Relaxed surfaces of Fe2Ni3Cu (Cmmm)

Miller indices refer to the conventional cell with roughly a = 10.7 Å, b = 3.5 Å, c = 3.5 Å. A slab's termination, or an adsorbate's site, needn't be the most stable one. Unless it was free, the lattice is the bulk crystal's, which may come from another functional.

A (311) slab (6 Cu, 12 Fe and 18 Ni atoms, net moment 49.4 μB), relaxed in r2SCAN:
36
Lattice="4.9703 0 0 1.1095 6.5752 0 0 0 24.3768" pbc="T T F"
Cu 4.68 2.771 7.018
Fe 3.38 4.936 7.009
Fe 0.93 0.592 7.096
Ni 2.197 2.776 7.125
Ni 0.911 4.966 7.148
Ni 3.433 0.559 7.154
Ni 4.827 1.409 9.112
Fe 1.086 3.55 9.083
Ni 3.589 3.623 9.078
Ni 2.277 5.779 9.079
Fe 4.745 5.814 9.129
Cu 2.34 1.398 9.154
Ni 4.903 4.389 11.137
Ni 2.472 0.002 11.181
Cu 4.965 0.008 11.167
Ni 1.181 2.204 11.168
Fe 3.659 2.211 11.163
Fe 2.423 4.372 11.153
Fe 1.26 0.796 13.224
Ni 3.751 0.779 13.24
Ni 2.503 2.964 13.209
Fe 4.995 2.958 13.214
Ni 1.211 5.166 13.196
Cu 3.689 5.16 13.21
Cu 1.344 3.77 15.223
Fe 5.018 5.929 15.248
Ni 5.064 1.545 15.298
Fe 2.597 1.618 15.293
Ni 3.827 3.759 15.264
Ni 2.516 5.964 15.298
Ni 2.772 0.202 17.229
Ni 5.221 4.609 17.223
Ni 1.487 2.392 17.252
Fe 2.754 4.576 17.281
Fe 0.303 0.232 17.368
Cu 3.974 2.397 17.359

A (100) slab (2 Cu, 4 Fe and 6 Ni atoms, net moment 16.7 μB), relaxed in r2SCAN with the first 4 atoms held:
12
Lattice="3.4512 0 0 0 3.5767 0 0 0 23.1689" pbc="T T F"
Ni 1.726 0 10.681
Cu 0 1.788 10.681
Fe 0 0 12.491
Ni 1.726 1.788 12.488
Fe 0 1.788 6.918
Ni 1.726 0 7.181
Fe 0 0 8.864
Ni 1.726 1.788 8.861
Ni 1.726 0 14.275
Fe 0 1.788 14.375
Ni 1.726 1.788 16.006
Cu 0 0 16.115

A (511) slab (14 Cu, 28 Fe and 42 Ni atoms, net moment 114.7 μB), relaxed in r2SCAN:
84
Lattice="4.9703 0 0 2.0416 16.481 0 0 0 25.5704" pbc="T T F"
Cu 6.972 16.478 7.142
Ni 2.432 0.124 7.213
Fe 3.679 2.098 7.633
Ni 1.183 2.127 7.668
Fe 2.217 10.237 7.735
Ni 4.695 10.499 7.72
Fe 2.281 4.21 8.209
Ni 3.354 12.483 8.221
Fe 5.884 12.492 8.19
Ni 4.784 4.191 8.259
Cu 1.027 6.329 8.644
Cu 4.571 14.59 8.607
Ni 2.1 14.575 8.706
Ni 3.512 6.308 8.756
Fe 4.695 8.47 8.995
Fe 1.206 0.231 9.227
Ni 3.706 0.215 9.293
Ni 2.201 8.404 9.279
Fe 3.419 10.587 9.739
Fe 4.949 2.347 9.807
Ni 2.463 2.364 9.803
Ni 5.915 10.574 9.803
Ni 4.671 12.746 10.321
Ni 1.165 4.494 10.355
Cu 3.653 4.461 10.391
Cu 2.186 12.71 10.37
Fe 2.39 6.55 10.843
Ni 4.892 6.661 10.833
Fe 5.906 14.806 10.827
Ni 3.443 14.881 10.867
Ni 0.07 0.475 11.436
Fe 2.558 0.525 11.45
Ni 3.579 8.724 11.377
Fe 6.04 8.751 11.405
Cu 4.737 10.876 11.948
Cu 1.255 2.635 11.993
Ni 3.752 2.609 12.003
Ni 2.264 10.848 11.968
Fe 4.921 4.787 12.538
Fe 3.456 13.027 12.517
Ni 5.943 12.975 12.541
Ni 2.445 4.731 12.562
Fe 3.732 6.836 13.032
Ni 1.239 6.892 13.008
Ni 4.752 15.128 13.029
Fe 2.269 15.077 13.053
Cu 3.916 0.747 13.622
Ni 1.42 0.774 13.603
Cu 2.429 8.988 13.577
Ni 4.902 9.014 13.567
Ni 3.614 11.148 14.134
Fe 6.096 11.097 14.121
Fe 2.614 2.872 14.165
Ni 5.075 2.899 14.193
Ni 3.761 4.962 14.738
Fe 1.293 5.072 14.728
Ni 2.282 13.223 14.703
Fe 4.789 13.297 14.744
Ni 2.518 7.129 15.216
Cu 5.001 7.162 15.179
Cu 3.539 15.394 15.2
Ni 6.024 15.358 15.249
Fe 0.264 1.035 15.831
Ni 2.738 1.048 15.767
Ni 1.22 9.258 15.768
Fe 3.704 9.275 15.764
Ni 1.483 3.219 16.291
Fe 2.477 11.391 16.344
Ni 4.948 11.407 16.278
Fe 3.959 3.153 16.575
Ni 5.141 5.314 16.814
Cu 2.656 5.294 16.926
Ni 3.625 13.529 16.864
Cu 6.124 13.513 16.964
Ni 3.87 7.432 17.312
Ni 2.371 15.621 17.349
Fe 1.403 7.413 17.361
Fe 4.811 15.612 17.38
Fe 1.466 1.385 17.836
Ni 3.959 1.124 17.85
Ni 2.5 9.495 17.902
Fe 4.975 9.524 17.937
Ni 6.222 11.499 18.357
Cu 3.724 11.626 18.429

A (001) slab (3 Cu, 6 Fe and 9 Ni atoms, net moment 24.8 μB), relaxed in r2SCAN with the first 6 atoms held:
18
Lattice="3.5767 0 0 1.7883 5.4181 0 0 0 22.768" pbc="T T F"
Ni 1.788 0 10.521
Ni 3.577 1.807 10.521
Ni 1.788 3.611 10.521
Cu 0 0 12.247
Fe 1.788 1.81 12.247
Fe 3.577 3.608 12.247
Ni 1.788 0 7.153
Ni 3.577 1.818 7.18
Ni 1.788 3.6 7.18
Cu 0 0 8.821
Fe 1.788 1.76 8.764
Fe 3.577 3.658 8.764
Ni 1.788 0 13.968
Ni 3.577 1.807 13.994
Ni 1.788 3.611 13.994
Cu 0 0 15.648
Fe 1.788 1.826 15.681
Fe 3.577 3.592 15.681
